Relaxed structures from a DFT study of these cases:
- Mo(CO)6 adsorbed on a full inhibitor layer of bis(dimethylamino)dimethylsilane (bound by SiMe2(NMe2)2 → SiC4H12N* + C2H6N*; 1.3 per nm²) on bare W(110)
- Mo(CO)6 adsorbed on a full inhibitor layer of bis(dimethylamino)dimethylsilane (bound by SiMe2(NMe2)2 → SiC4H12N* + C2H6N*; 1.3 per nm²), less one molecule per cell, on bare W(110)
- the reaction Mo(CO)6 → Mo(CO)5* + CO* at a full inhibitor layer of bis(dimethylamino)dimethylsilane (bound by SiMe2(NMe2)2 → SiC4H12N* + C2H6N*; 1.3 per nm²), less one molecule per cell, on bare W(110)
- the reaction Mo(CO)6 → Mo(CO)6* (between the inhibitors) at a full inhibitor layer of bis(dimethylamino)dimethylsilane (bound by SiMe2(NMe2)2 → SiC4H12N* + C2H6N*; 1.3 per nm²) on bare W(110)
- the reaction Mo(CO)6 → Mo(CO)5* + CO* at a full inhibitor layer of bis(dimethylamino)dimethylsilane (bound by SiMe2(NMe2)2 → SiC4H12N* + C2H6N*; 1.3 per nm²) on bare W(110)

They can include metastable forms and reference structures, such as a clean host or a free molecule. Learned potentials proposed many of the starting structures, and made any amorphous part.

A slab (C18H36MoN4O6Si2W84), relaxed in r2SCAN+rVV10 with the first 42 atoms held:
151
Lattice="12.9382 0 0 -5.9863 11.47 0 0 0 30" pbc="T T F"
W 3.862 0.273 6
W 11.586 0.819 6
W 6.373 1.365 6
W 1.159 1.912 6
W 8.883 2.458 6
W 3.669 3.004 6
W -1.545 3.55 6
W 6.179 4.096 6
W 0.965 4.643 6
W 8.69 5.189 6
W 3.476 5.735 6
W -1.738 6.281 6
W 5.986 6.827 6
W 0.772 7.374 6
W 8.497 7.92 6
W 3.283 8.466 6
W -1.931 9.012 6
W 5.793 9.558 6
W 0.579 10.104 6
W -4.635 10.651 6
W 3.09 11.197 6
W 0 0 8.235
W 7.724 0.546 8.235
W 2.51 1.092 8.235
W 10.235 1.639 8.235
W 5.021 2.185 8.235
W -0.193 2.731 8.235
W 7.531 3.277 8.235
W 2.317 3.823 8.235
W 10.042 4.37 8.235
W 4.828 4.916 8.235
W -0.386 5.462 8.235
W 7.338 6.008 8.235
W 2.124 6.554 8.235
W -3.09 7.101 8.235
W 4.635 7.647 8.235
W -0.579 8.193 8.235
W 7.145 8.739 8.235
W 1.931 9.285 8.235
W -3.283 9.832 8.235
W 4.441 10.378 8.235
W -0.772 10.924 8.235
W 3.869 0.273 10.441
W -1.543 3.548 10.449
W 11.573 0.793 10.476
W 6.376 1.382 10.489
W 1.151 1.93 10.464
W 8.873 2.441 10.475
W 3.665 2.996 10.48
W 6.181 4.103 10.487
W 0.973 4.642 10.476
W 8.689 5.198 10.478
W 3.47 5.718 10.479
W -1.73 6.295 10.47
W 5.992 6.847 10.477
W 0.788 7.381 10.457
W 8.484 7.909 10.481
W 3.302 8.48 10.472
W -1.932 9.004 10.463
W 5.793 9.555 10.488
W 0.574 10.112 10.468
W -4.644 10.643 10.468
W 3.078 11.189 10.488
W 2.5 1.093 12.634
W 10.244 1.626 12.588
W -0.201 2.7 12.605
W 10.094 4.37 12.573
W 4.787 4.916 12.591
W -0.354 5.449 12.583
W 2.105 6.588 12.609
W 4.641 7.63 12.604
W 1.869 9.294 12.64
W -3.289 9.864 12.569
W -0.792 10.94 12.579
W 6.941 11.465 12.612
W 7.716 0.584 12.749
W 5 2.204 12.68
W 7.489 3.315 12.692
W 7.426 6.004 12.705
W -3.034 7.081 12.701
W -0.602 8.217 12.704
W 7.185 8.7 12.712
W 2.291 3.833 12.814
W 4.455 10.366 12.793
N 7.625 4.656 14.46
N -1.791 7.666 14.459
H 7.748 1.595 14.633
H 9.772 4.368 14.695
H -1.038 5.707 14.771
H -2.751 9.543 14.836
Si 2.971 1.98 14.94
Si 2.363 10.433 14.863
H 5.584 4.74 14.968
H 5.538 2.379 15.052
H 0.242 2.712 15.105
N 2.161 3.64 15.106
O 7.556 8.764 15.145
N 4.183 10.21 15.065
C 8.86 4.688 15.245
H 3.693 8.157 15.226
C -1.201 6.642 15.331
H 10.824 0.719 15.423
C 7.961 0.767 15.368
H 5.402 8.515 15.434
C -2.191 8.751 15.357
H 0.262 4.441 15.525
C 6.558 4.835 15.451
C 0.794 3.499 15.638
H 3.832 4.847 15.571
H 9.058 5.691 15.64
C 4.698 2.093 15.707
C 4.402 8.873 15.655
H 2.27 5.633 15.768
H -0.252 6.983 15.76
H -1.323 9.234 15.822
H 6.012 10.941 15.807
C 4.947 11.191 15.848
H 8.811 1.16 15.93
C 2.812 4.69 15.904
H 6.62 5.832 15.909
H 1.057 0.718 16.024
H 7.081 0.746 16.011
H 4.919 1.089 16.079
H 8.798 3.98 16.084
C 2.115 0.875 16.234
H 6.621 4.081 16.248
H -1.88 6.373 16.152
H -2.83 8.356 16.155
H -3.377 11.371 16.19
H 1.639 8.464 16.293
C 7.686 8.714 16.291
C 1.593 9.55 16.359
H 0.542 9.844 16.405
H 4.714 2.786 16.553
H 0.818 3.225 16.701
H 4.249 8.907 16.74
H 4.619 11.194 16.896
H 2.81 4.428 16.971
H 2.231 1.27 17.252
H 2.068 9.872 17.294
C 8.822 6.795 18.317
O 9.406 5.814 18.386
O 5.086 6.899 18.379
C 6.041 7.527 18.352
Mo 7.807 8.575 18.353
C -3.321 9.551 18.43
O -2.307 10.07 18.519
C 6.897 10.403 18.602
O 6.45 11.431 18.822
C 7.834 8.427 20.394
O 7.836 8.342 21.534

A slab (C18H36MoN4O6Si2W84), relaxed in r2SCAN+rVV10 with the first 42 atoms held:
151
Lattice="12.9382 0 0 -5.9863 11.47 0 0 0 30" pbc="T T F"
W 3.862 0.273 6
W 11.586 0.819 6
W 6.373 1.365 6
W 1.159 1.912 6
W 8.883 2.458 6
W 3.669 3.004 6
W -1.545 3.55 6
W 6.179 4.096 6
W 0.965 4.643 6
W 8.69 5.189 6
W 3.476 5.735 6
W -1.738 6.281 6
W 5.986 6.827 6
W 0.772 7.374 6
W 8.497 7.92 6
W 3.283 8.466 6
W -1.931 9.012 6
W 5.793 9.558 6
W 0.579 10.104 6
W -4.635 10.651 6
W 3.09 11.197 6
W 0 0 8.235
W 7.724 0.546 8.235
W 2.51 1.092 8.235
W 10.235 1.639 8.235
W 5.021 2.185 8.235
W -0.193 2.731 8.235
W 7.531 3.277 8.235
W 2.317 3.823 8.235
W 10.042 4.37 8.235
W 4.828 4.916 8.235
W -0.386 5.462 8.235
W 7.338 6.008 8.235
W 2.124 6.554 8.235
W -3.09 7.101 8.235
W 4.635 7.647 8.235
W -0.579 8.193 8.235
W 7.145 8.739 8.235
W 1.931 9.285 8.235
W -3.283 9.832 8.235
W 4.441 10.378 8.235
W -0.772 10.924 8.235
W 3.871 0.271 10.448
W -1.544 3.55 10.45
W 11.574 0.797 10.472
W 6.381 1.38 10.497
W 1.152 1.932 10.463
W 8.875 2.443 10.48
W 3.667 2.993 10.481
W 6.184 4.099 10.491
W 0.972 4.644 10.476
W 8.689 5.197 10.484
W 3.469 5.717 10.479
W -1.728 6.298 10.474
W 5.988 6.835 10.461
W 0.787 7.382 10.461
W 8.484 7.909 10.476
W 3.298 8.479 10.468
W -1.932 9.004 10.472
W 5.79 9.556 10.47
W 0.573 10.107 10.474
W -4.639 10.65 10.464
W 3.075 11.191 10.489
W 2.503 1.093 12.638
W 10.238 1.636 12.592
W -0.198 2.699 12.598
W 10.098 4.378 12.58
W 4.79 4.919 12.587
W -0.358 5.455 12.585
W 2.109 6.582 12.611
W 4.644 7.634 12.595
W 7.16 8.71 12.623
W -3.31 9.861 12.593
W -0.794 10.931 12.583
W 6.954 11.462 12.611
W 7.726 0.578 12.741
W 5.006 2.201 12.696
W 7.495 3.313 12.707
W 7.421 6.017 12.711
W -3.045 7.091 12.722
W -0.603 8.225 12.725
W 1.905 9.28 12.652
W 2.293 3.833 12.808
W 4.466 10.372 12.782
N 7.598 4.682 14.465
N -1.841 7.703 14.479
H 9.744 4.478 14.735
H 7.65 1.41 14.783
H -1.064 5.761 14.833
H -2.746 9.626 14.804
Si 3.008 1.996 14.931
H 5.547 4.736 14.929
Si 2.543 10.352 14.874
H 5.598 2.399 14.989
N 4.39 10.405 15.049
H 0.281 2.706 15.134
N 2.189 3.656 15.095
H 10.591 1.032 15.261
C 8.807 4.682 15.289
H 4.502 8.299 15.292
C 6.509 4.865 15.431
C -1.263 6.695 15.378
C -2.34 8.767 15.363
C 7.886 0.57 15.485
H 0.284 4.444 15.513
H 3.844 4.892 15.538
H 6.03 9.167 15.525
H 12.054 0.094 15.558
C 4.752 2.134 15.65
C 0.832 3.51 15.641
C 10.968 0.107 15.703
C 4.951 9.208 15.704
H 2.271 5.648 15.76
H 8.945 5.649 15.792
H -0.333 7.059 15.828
C 2.833 4.715 15.884
H 6.544 5.872 15.866
H 6.96 0.377 16.027
H 8.741 3.885 16.043
H -3.137 8.387 16.014
H -1.53 9.177 15.985
H 1.155 0.736 16.128
H 4.977 1.145 16.054
H 8.614 1.014 16.168
H 6.569 4.127 16.241
H -1.966 6.431 16.183
H 2.264 8.194 16.155
C 2.213 0.933 16.294
C 1.954 9.231 16.286
H 0.861 9.252 16.285
H -3.258 11.44 16.307
H 4.773 2.856 16.471
H 0.876 3.261 16.711
H 10.75 0.104 16.781
H 4.759 9.236 16.785
O 11.024 3.002 16.896
H 2.848 4.452 16.951
H 2.342 1.398 17.281
H 2.304 9.592 17.261
C -1.759 3.661 17.817
O 0.89 6.45 18.163
O 9.258 6.886 18.482
C 0.025 5.862 18.622
C -2.893 6.143 18.845
Mo -1.492 4.79 19.505
C -0.097 3.425 20.146
C 9.96 3.716 20.428
O 0.682 2.664 20.487
O 9.135 3.115 20.939
C -1.234 5.887 21.226
O -1.093 6.493 22.182

A slab (C12H36N4Si2W84), relaxed in r2SCAN+rVV10 with the first 42 atoms held:
138
Lattice="12.9382 0 0 -5.9863 11.47 0 0 0 25" pbc="T T F"
W 3.862 0.273 6
W 11.586 0.819 6
W 6.373 1.365 6
W 1.159 1.912 6
W 8.883 2.458 6
W 3.669 3.004 6
W -1.545 3.55 6
W 6.179 4.096 6
W 0.965 4.643 6
W 8.69 5.189 6
W 3.476 5.735 6
W -1.738 6.281 6
W 5.986 6.827 6
W 0.772 7.374 6
W 8.497 7.92 6
W 3.283 8.466 6
W -1.931 9.012 6
W 5.793 9.558 6
W 0.579 10.104 6
W -4.635 10.651 6
W 3.09 11.197 6
W 0 0 8.235
W 7.724 0.546 8.235
W 2.51 1.092 8.235
W 10.235 1.639 8.235
W 5.021 2.185 8.235
W -0.193 2.731 8.235
W 7.531 3.277 8.235
W 2.317 3.823 8.235
W 10.042 4.37 8.235
W 4.828 4.916 8.235
W -0.386 5.462 8.235
W 7.338 6.008 8.235
W 2.124 6.554 8.235
W -3.09 7.101 8.235
W 4.635 7.647 8.235
W -0.579 8.193 8.235
W 7.145 8.739 8.235
W 1.931 9.285 8.235
W -3.283 9.832 8.235
W 4.441 10.378 8.235
W -0.772 10.924 8.235
W 3.871 0.271 10.446
W -1.544 3.551 10.45
W 11.574 0.797 10.472
W 6.381 1.38 10.497
W 1.151 1.932 10.462
W 8.874 2.443 10.48
W 3.668 2.993 10.48
W 6.184 4.099 10.492
W 0.972 4.644 10.476
W 8.688 5.198 10.486
W 3.47 5.717 10.479
W -1.727 6.298 10.474
W 5.989 6.834 10.462
W 0.788 7.383 10.462
W 8.484 7.908 10.477
W 3.299 8.479 10.469
W -1.932 9.003 10.472
W 5.79 9.555 10.47
W 0.573 10.107 10.473
W -4.64 10.649 10.462
W 3.075 11.19 10.489
W 2.504 1.09 12.633
W 10.235 1.637 12.592
W -0.201 2.698 12.598
W 10.097 4.38 12.579
W 4.789 4.918 12.59
W -0.359 5.458 12.584
W 2.109 6.58 12.612
W 4.644 7.635 12.596
W 7.159 8.711 12.624
W -3.31 9.86 12.592
W -0.793 10.931 12.581
W 6.954 11.462 12.609
W 7.725 0.58 12.74
W 5.003 2.202 12.694
W 7.496 3.312 12.71
W 7.42 6.016 12.715
W -3.044 7.094 12.726
W -0.601 8.225 12.728
W 1.909 9.278 12.655
W 2.292 3.833 12.805
W 4.464 10.376 12.785
N 7.604 4.673 14.469
N -1.837 7.713 14.484
H 9.759 4.541 14.718
H 7.62 1.392 14.781
H -2.735 9.644 14.794
Si 2.987 1.979 14.932
H 5.552 4.712 14.948
H -1.057 5.777 14.852
Si 2.541 10.343 14.877
H 5.57 2.402 14.993
H 0.254 2.65 15.07
N 2.146 3.627 15.091
N 4.388 10.44 15.054
H 10.541 1.076 15.256
C 8.818 4.679 15.287
H 4.539 8.341 15.321
C 6.518 4.838 15.443
C -1.277 6.706 15.397
C -2.328 8.788 15.358
H 12.027 0.17 15.547
C 7.847 0.548 15.481
H 0.219 4.387 15.462
H 6.053 9.236 15.531
C 0.775 3.461 15.601
H 3.782 4.876 15.572
C 10.942 0.16 15.7
C 4.727 2.137 15.656
C 4.975 9.261 15.719
H 2.197 5.616 15.769
H 8.929 5.633 15.82
C 2.765 4.688 15.899
H 6.551 5.84 15.89
H -0.358 7.072 15.869
H 6.909 0.337 15.994
H 8.792 3.858 16.017
H -3.123 8.417 16.018
H -1.514 9.201 15.971
H 1.148 0.689 16.121
H 4.959 1.153 16.068
H 8.548 0.995 16.191
H 6.588 4.091 16.244
H -1.994 6.439 16.186
H 2.301 8.19 16.176
C 2.202 0.905 16.292
H 0.887 9.234 16.315
C 1.979 9.224 16.304
H -3.253 11.421 16.307
H 4.744 2.864 16.472
H 0.786 3.203 16.669
H 10.732 0.155 16.779
H 4.792 9.3 16.801
H 2.763 4.416 16.964
H 2.32 1.373 17.278
H 2.336 9.598 17.271

A slab (C18H36MoN4O6Si2W84), relaxed in r2SCAN+rVV10 with the first 42 atoms held:
151
Lattice="12.9382 0 0 -5.9863 11.47 0 0 0 30" pbc="T T F"
W 3.862 0.273 6
W 11.586 0.819 6
W 6.373 1.365 6
W 1.159 1.912 6
W 8.883 2.458 6
W 3.669 3.004 6
W -1.545 3.55 6
W 6.179 4.096 6
W 0.965 4.643 6
W 8.69 5.189 6
W 3.476 5.735 6
W -1.738 6.281 6
W 5.986 6.827 6
W 0.772 7.374 6
W 8.497 7.92 6
W 3.283 8.466 6
W -1.931 9.012 6
W 5.793 9.558 6
W 0.579 10.104 6
W -4.635 10.651 6
W 3.09 11.197 6
W 0 0 8.235
W 7.724 0.546 8.235
W 2.51 1.092 8.235
W 10.235 1.639 8.235
W 5.021 2.185 8.235
W -0.193 2.731 8.235
W 7.531 3.277 8.235
W 2.317 3.823 8.235
W 10.042 4.37 8.235
W 4.828 4.916 8.235
W -0.386 5.462 8.235
W 7.338 6.008 8.235
W 2.124 6.554 8.235
W -3.09 7.101 8.235
W 4.635 7.647 8.235
W -0.579 8.193 8.235
W 7.145 8.739 8.235
W 1.931 9.285 8.235
W -3.283 9.832 8.235
W 4.441 10.378 8.235
W -0.772 10.924 8.235
W 8.867 2.441 10.449
W -1.544 3.55 10.448
W 0.796 7.364 10.427
W -1.905 8.996 10.446
W 3.846 0.287 10.515
W 11.569 0.814 10.46
W 6.364 1.347 10.485
W 1.15 1.913 10.498
W 3.638 2.983 10.483
W 6.184 4.107 10.47
W 0.963 4.62 10.467
W 8.7 5.213 10.493
W 3.477 5.724 10.461
W -1.731 6.285 10.456
W 6.004 6.853 10.47
W 8.498 7.923 10.507
W 3.302 8.477 10.459
W 5.801 9.566 10.484
W 0.566 10.113 10.471
W -4.634 10.673 10.498
W 3.071 11.185 10.463
W 10.217 1.611 12.548
W 7.52 3.293 12.643
W 10.096 4.349 12.556
W 4.818 4.977 12.576
W -0.363 5.457 12.557
W 2.141 6.609 12.56
W 4.658 7.66 12.615
W -0.569 8.135 12.618
W 1.923 9.282 12.605
W -3.24 9.734 12.618
W 12.886 0.01 12.656
W 7.707 0.568 12.729
W 5.049 2.311 12.651
W -0.226 2.713 12.683
W 2.301 3.88 12.744
W 7.391 6.022 12.722
W 7.116 8.719 12.697
W 4.4 10.378 12.747
W -0.822 10.991 12.8
W -3.083 7.049 12.916
W 2.459 1.121 12.982
C -4.334 10.739 14.018
C 4.246 1.077 14.206
C -1.098 9.591 14.337
O 7.319 10.307 14.343
N 7.603 4.507 14.423
H 7.577 1.51 14.597
H -1.236 2.818 14.611
O 4.927 2.08 14.728
H 9.745 4.374 14.685
O -0.502 8.51 14.669
H 5.555 4.587 14.841
H 0.213 5.382 14.804
Si 2.437 10.399 14.84
N 2.103 4.425 14.936
N -3.115 6.973 14.909
Si 1.457 2.673 14.988
H 1.618 6.492 14.961
N 4.27 10.366 15.035
C 8.792 4.237 15.229
H 4.259 8.254 15.243
C 7.788 0.664 15.318
H 10.517 0.965 15.298
H -1.694 5.463 15.279
C 1.197 5.514 15.271
H 8.303 8.393 15.307
C -0.409 2.815 15.36
C 6.49 4.444 15.375
H 3.806 5.551 15.393
Mo -2.489 10.838 15.385
H 8.775 3.209 15.603
H 3.98 3.785 15.631
H 5.823 9.04 15.575
C 3.314 4.635 15.742
C 8.715 7.481 15.728
C 4.744 9.128 15.693
C 10.822 0.031 15.772
H 6.837 0.523 15.825
C -2.092 6.355 15.758
H 7.9 6.752 15.782
H 5.923 11.435 15.755
H 6.436 3.472 15.879
H -0.556 3.727 15.943
H -1.264 7.037 15.936
H 8.501 1.114 16.013
H -0.612 1.964 16.007
H 8.856 4.91 16.087
H 6.576 5.236 16.13
H 2.018 8.367 16.299
C 1.816 9.436 16.347
H 1.026 5.582 16.357
H 0.742 9.574 16.447
C -4.085 10.676 16.58
H -2.506 6.071 16.73
H -3.891 7.693 16.747
C -1.994 9.452 16.703
H 10.483 0.028 16.818
C 4.514 0.35 16.778
C 1.937 2.304 16.783
H 3.058 4.759 16.8
H 4.503 9.143 16.762
H 3.001 2.219 16.97
H 1.437 1.415 17.153
H 2.297 9.845 17.243
O -4.986 10.452 17.264
H 1.55 3.152 17.362
O 5.089 0.897 17.614
O -1.644 8.767 17.564

A slab (C18H36MoN4O6Si2W84), relaxed in r2SCAN+rVV10 with the first 42 atoms held:
151
Lattice="12.9382 0 0 -5.9863 11.47 0 0 0 30" pbc="T T F"
W 3.862 0.273 6
W 11.586 0.819 6
W 6.373 1.365 6
W 1.159 1.912 6
W 8.883 2.458 6
W 3.669 3.004 6
W -1.545 3.55 6
W 6.179 4.096 6
W 0.965 4.643 6
W 8.69 5.189 6
W 3.476 5.735 6
W -1.738 6.281 6
W 5.986 6.827 6
W 0.772 7.374 6
W 8.497 7.92 6
W 3.283 8.466 6
W -1.931 9.012 6
W 5.793 9.558 6
W 0.579 10.104 6
W -4.635 10.651 6
W 3.09 11.197 6
W 0 0 8.235
W 7.724 0.546 8.235
W 2.51 1.092 8.235
W 10.235 1.639 8.235
W 5.021 2.185 8.235
W -0.193 2.731 8.235
W 7.531 3.277 8.235
W 2.317 3.823 8.235
W 10.042 4.37 8.235
W 4.828 4.916 8.235
W -0.386 5.462 8.235
W 7.338 6.008 8.235
W 2.124 6.554 8.235
W -3.09 7.101 8.235
W 4.635 7.647 8.235
W -0.579 8.193 8.235
W 7.145 8.739 8.235
W 1.931 9.285 8.235
W -3.283 9.832 8.235
W 4.441 10.378 8.235
W -0.772 10.924 8.235
W 0.783 7.36 10.43
W 3.306 8.462 10.449
W 0.555 10.109 10.444
W 3.845 0.268 10.477
W 11.576 0.801 10.484
W 6.398 1.394 10.499
W 1.135 1.926 10.462
W 8.868 2.45 10.47
W 3.662 2.983 10.489
W -1.556 3.547 10.452
W 6.186 4.103 10.477
W 0.963 4.627 10.469
W 8.688 5.185 10.497
W 3.47 5.716 10.466
W -1.726 6.287 10.457
W 5.996 6.838 10.468
W 8.514 7.952 10.499
W -1.917 9.001 10.457
W 5.792 9.567 10.499
W -4.641 10.676 10.504
W 3.078 11.19 10.476
W 10.218 1.594 12.585
W 10.064 4.329 12.571
W 4.84 4.932 12.61
W -0.375 5.46 12.556
W 7.318 6.02 12.627
W 2.116 6.588 12.593
W 4.599 7.636 12.609
W 1.914 9.251 12.57
W -0.725 10.971 12.637
W 0.002 0.001 12.698
W 7.741 0.536 12.669
W 5.106 2.286 12.656
W -0.233 2.692 12.673
W 2.31 3.899 12.739
W -3.099 7.045 12.746
W -0.597 8.146 12.665
W 7.073 8.729 12.666
W -3.248 9.778 12.742
W 2.513 1.139 12.769
W 4.395 10.36 12.781
W 7.596 3.276 12.959
C -1.383 9.689 14.067
C 3.871 1.224 14.175
C -4.548 9.862 14.246
O 7.128 10.14 14.457
H -1.31 2.931 14.554
Si 1.362 2.389 14.829
H 7.791 5.634 14.763
N -3.377 6.844 14.849
O -0.912 8.644 14.757
H 0.238 5.127 14.914
Si 2.331 9.933 14.942
H 7.491 0.954 14.989
O 4.761 1.521 14.954
N 7.701 3.31 14.957
N 2.09 4.107 14.982
H -2.527 4.892 15.04
H 4.279 7.923 15.013
H 1.666 6.171 15.123
H 7.53 7.396 15.073
N 4.184 10.049 15.069
H 9.649 2.566 15.241
C -0.489 2.668 15.26
H 5.825 4.189 15.273
C 8.194 6.555 15.265
C 1.217 5.202 15.397
H -1.442 6.252 15.396
C -2.466 5.897 15.497
H 5.799 8.749 15.486
C 7.53 0.037 15.603
H 10.257 0.603 15.622
H 3.974 3.387 15.599
H 3.812 5.158 15.563
C 4.719 8.768 15.573
H -0.792 1.745 15.748
Mo -2.913 9.014 15.665
C 8.82 2.965 15.821
C 6.611 3.706 15.843
C 3.306 4.213 15.801
H 0.503 11.252 15.812
H -0.493 3.48 15.992
C 4.653 11.117 15.971
H 5.741 11.136 15.992
H 8.136 6.329 16.339
H 2.292 7.768 16.288
H 0.763 8.653 16.341
H 6.199 2.829 16.355
H 9.165 3.848 16.368
C 1.848 8.759 16.352
H 1.426 0.564 16.486
C 1.804 1.589 16.464
H 1.064 5.206 16.487
H 7.996 0.323 16.55
H 8.515 2.233 16.574
H 6.975 4.401 16.612
H -2.703 5.787 16.563
H 4.453 8.62 16.626
C -2.199 10.56 16.621
H 2.87 1.554 16.664
C -4.533 9.318 16.718
H 3.051 4.207 16.868
H 4.294 10.939 16.994
H 1.313 2.149 17.267
H 2.136 9.204 17.312
O -1.673 11.324 17.318
C -2.241 8.169 17.351
O 7.473 9.54 17.37
O -1.871 7.788 18.372

A slab (C12H18MoN2O6SiW84), relaxed in r2SCAN+rVV10 with the first 42 atoms held:
124
Lattice="12.9382 0 0 -5.9863 11.47 0 0 0 27.5" pbc="T T F"
W 3.862 0.273 6
W 11.586 0.819 6
W 6.373 1.365 6
W 1.159 1.912 6
W 8.883 2.458 6
W 3.669 3.004 6
W -1.545 3.55 6
W 6.179 4.096 6
W 0.965 4.643 6
W 8.69 5.189 6
W 3.476 5.735 6
W -1.738 6.281 6
W 5.986 6.827 6
W 0.772 7.374 6
W 8.497 7.92 6
W 3.283 8.466 6
W -1.931 9.012 6
W 5.793 9.558 6
W 0.579 10.104 6
W -4.635 10.651 6
W 3.09 11.197 6
W 0 0 8.235
W 7.724 0.546 8.235
W 2.51 1.092 8.235
W 10.235 1.639 8.235
W 5.021 2.185 8.235
W -0.193 2.731 8.235
W 7.531 3.277 8.235
W 2.317 3.823 8.235
W 10.042 4.37 8.235
W 4.828 4.916 8.235
W -0.386 5.462 8.235
W 7.338 6.008 8.235
W 2.124 6.554 8.235
W -3.09 7.101 8.235
W 4.635 7.647 8.235
W -0.579 8.193 8.235
W 7.145 8.739 8.235
W 1.931 9.285 8.235
W -3.283 9.832 8.235
W 4.441 10.378 8.235
W -0.772 10.924 8.235
W -1.535 3.564 10.443
W 0.735 7.404 10.438
W 3.862 0.284 10.465
W 11.595 0.815 10.504
W 6.388 1.367 10.469
W 1.169 1.925 10.5
W 8.896 2.427 10.482
W 3.678 2.995 10.454
W 6.215 4.086 10.451
W 0.972 4.65 10.506
W 8.688 5.178 10.465
W 3.479 5.729 10.459
W -1.741 6.308 10.453
W 5.976 6.824 10.5
W 8.473 7.902 10.47
W 3.291 8.461 10.502
W -1.956 9.031 10.454
W 5.786 9.541 10.484
W 0.56 10.118 10.483
W -4.64 10.655 10.484
W 3.092 11.184 10.482
W 10.259 1.642 12.588
W 5.008 2.194 12.593
W 10.09 4.368 12.579
W 4.819 4.873 12.598
W -0.452 5.439 12.647
W -3.101 7.09 12.583
W 7.147 8.636 12.648
W 1.932 9.35 12.637
W -3.292 9.796 12.582
W -0.787 10.948 12.606
W 6.96 11.341 12.639
W 2.545 1.111 12.696
W 7.519 3.292 12.673
W 2.406 3.819 12.722
W 7.425 5.961 12.721
W 2 6.683 12.674
W 4.669 7.627 12.733
W -0.608 8.227 12.747
W 7.718 0.586 12.756
W -0.128 2.74 12.778
W 4.465 10.346 12.809
C 3.219 5.563 13.934
C 0.679 1.51 14.052
C 0.363 6.858 14.158
O 4.442 6.079 14.326
N 7.615 4.551 14.465
O 1.317 0.548 14.576
H 7.619 1.611 14.634
H 9.771 4.826 14.638
O -0.329 7.821 14.739
Mo 1.249 4.955 14.888
Si 2.518 10.532 14.859
H 5.605 4.121 15.046
N 4.347 10.537 15.078
H 10.63 1.177 15.182
C 8.861 4.617 15.241
C 7.842 0.781 15.365
C 6.566 4.362 15.495
H 4.381 8.444 15.459
H 12.01 0.194 15.678
C 10.922 0.261 15.708
C 2.169 3.362 15.736
H 5.933 9.276 15.663
H 9.031 3.689 15.795
C -0.439 4.38 15.84
C 4.854 9.359 15.818
H 6.901 0.623 15.893
H 8.844 5.456 15.948
H 8.571 1.244 16.033
H 6.456 5.268 16.099
H 2.086 8.419 16.13
H 6.843 3.532 16.156
H 0.731 9.531 16.212
C 1.819 9.465 16.234
O 2.694 2.527 16.327
O -1.347 4.019 16.45
C 1.946 5.914 16.509
H 10.605 0.339 16.756
H 4.646 9.462 16.889
H 2.18 9.827 17.203
O 2.409 6.374 17.453

A slab (C12H18MoN2O6SiW84), relaxed in r2SCAN+rVV10 with the first 42 atoms held:
124
Lattice="12.9382 0 0 -5.9863 11.47 0 0 0 27.5" pbc="T T F"
W 3.862 0.273 6
W 11.586 0.819 6
W 6.373 1.365 6
W 1.159 1.912 6
W 8.883 2.458 6
W 3.669 3.004 6
W -1.545 3.55 6
W 6.179 4.096 6
W 0.965 4.643 6
W 8.69 5.189 6
W 3.476 5.735 6
W -1.738 6.281 6
W 5.986 6.827 6
W 0.772 7.374 6
W 8.497 7.92 6
W 3.283 8.466 6
W -1.931 9.012 6
W 5.793 9.558 6
W 0.579 10.104 6
W -4.635 10.651 6
W 3.09 11.197 6
W 0 0 8.235
W 7.724 0.546 8.235
W 2.51 1.092 8.235
W 10.235 1.639 8.235
W 5.021 2.185 8.235
W -0.193 2.731 8.235
W 7.531 3.277 8.235
W 2.317 3.823 8.235
W 10.042 4.37 8.235
W 4.828 4.916 8.235
W -0.386 5.462 8.235
W 7.338 6.008 8.235
W 2.124 6.554 8.235
W -3.09 7.101 8.235
W 4.635 7.647 8.235
W -0.579 8.193 8.235
W 7.145 8.739 8.235
W 1.931 9.285 8.235
W -3.283 9.832 8.235
W 4.441 10.378 8.235
W -0.772 10.924 8.235
W 3.68 2.978 10.434
W -1.757 6.288 10.44
W -1.922 9.009 10.445
W 3.866 0.27 10.473
W 11.572 0.821 10.474
W 6.397 1.37 10.481
W 1.138 1.912 10.479
W 8.881 2.44 10.472
W -1.54 3.572 10.465
W 6.182 4.09 10.491
W 0.952 4.643 10.474
W 8.676 5.181 10.47
W 3.466 5.724 10.474
W 5.99 6.839 10.467
W 0.767 7.359 10.48
W 8.491 7.928 10.486
W 3.296 8.474 10.469
W 5.801 9.576 10.501
W 0.579 10.119 10.46
W -4.626 10.663 10.487
W 3.091 11.188 10.49
W 10.259 1.642 12.6
W 10.078 4.366 12.578
W 4.802 4.932 12.588
W 2.152 6.606 12.649
W -3.077 7.075 12.586
W 4.628 7.645 12.615
W -0.577 8.206 12.602
W 7.115 8.669 12.631
W 1.905 9.272 12.63
W -0.767 10.887 12.574
W 7.716 0.589 12.73
W 2.539 1.091 12.661
W 5.014 2.195 12.713
W -0.218 2.712 12.677
W 7.507 3.313 12.706
W 2.321 3.875 12.667
W -0.407 5.478 12.734
W 7.387 6 12.716
W -3.255 9.803 12.714
W 4.431 10.394 12.802
W -5.954 11.459 12.782
C 0.958 4.363 14.106
C -4.907 10.432 14.105
C 3.451 1.94 14.353
N 7.402 4.656 14.456
H 7.526 1.461 14.685
O 0.275 5.334 14.683
O 4.603 2.106 14.842
H 5.258 4.631 14.762
O -4.116 9.741 14.79
H 9.515 4.655 14.857
Si 2.415 10.371 14.857
Mo 1.355 2.24 14.974
N 4.248 10.423 15.07
H 10.401 1.049 15.3
C 6.211 4.657 15.325
H 4.366 8.315 15.309
C 7.698 0.597 15.387
C 8.55 4.706 15.383
H 5.876 9.2 15.623
H 11.851 0.135 15.711
C 4.791 9.225 15.745
C 10.762 0.132 15.772
H 6.718 0.418 15.833
C -0.416 2.757 15.785
H 6.194 5.559 15.946
H 6.178 3.769 15.964
H 8.557 5.641 15.956
H 8.365 1.033 16.135
H 8.514 3.861 16.081
H 2.063 8.213 16.113
C 2.313 3.437 16.238
C 1.744 9.249 16.22
H 0.654 9.268 16.166
O -1.359 3.115 16.341
C 1.428 0.764 16.354
H 10.456 0.128 16.826
H 4.548 9.244 16.814
O 2.922 4.145 16.905
H 2.047 9.619 17.206
O -4.546 11.469 17.209
